Relaxed surfaces of SrNaZr2Zn6 (R3m)

Miller indices refer to the conventional cell with roughly a = 4.3 Å, c = 40.0 Å. A slab's termination, or an adsorbate's site, needn't be the most stable one. Unless it was free, the lattice is the bulk crystal's, which may come from another functional.

A (10-17) slab (4 Na, 4 Sr, 24 Zn and 8 Zr atoms), relaxed in r2SCAN+rVV10 with the first 20 atoms held:
40
Lattice="4.3475 0 0 -2.1737 16.1331 0 0 0 30.3798" pbc="T T F"
Zn 0 1.44 12.619
Zr 2.174 3.468 12.799
Zn 0 5.254 13.136
Na 2.174 12.06 13.206
Zn 0 14.429 13.165
Sr 0 8.509 14.016
Zn 2.174 5.927 14.195
Zn 2.174 15.119 14.213
Zr 2.174 0.753 14.562
Zn 0 2.807 14.725
Zn 2.174 3.491 15.777
Zr 0 5.518 15.957
Zn 0 0.346 16.323
Zn 2.174 7.304 16.294
Na 0 14.111 16.364
Sr 2.174 10.559 17.174
Zn 2.174 1.036 17.371
Zn 0 7.977 17.353
Zr 0 2.803 17.72
Zn 2.174 4.857 17.883
Sr 0 3.989 7.652
Zn 2.174 1.4 7.94
Zn 0 15.447 9.501
Zr 0 1.289 9.686
Zn 2.174 3.12 9.982
Sr 2.174 6.367 10.773
Zn 0 13.192 10.905
Zn 0 3.862 11
Zr 2.174 14.893 11.397
Zn 2.174 0.769 11.611
Zn 0 5.559 18.869
Zr 2.174 7.564 19.133
Na 0 0.077 19.472
Zn 2.174 2.395 19.519
Zn 0 9.256 19.634
Zn 0 3.112 20.552
Zr 2.174 4.966 20.764
Zn 0 6.976 20.983
Zn 0 4.843 22.507
Na 2.174 2.535 22.817
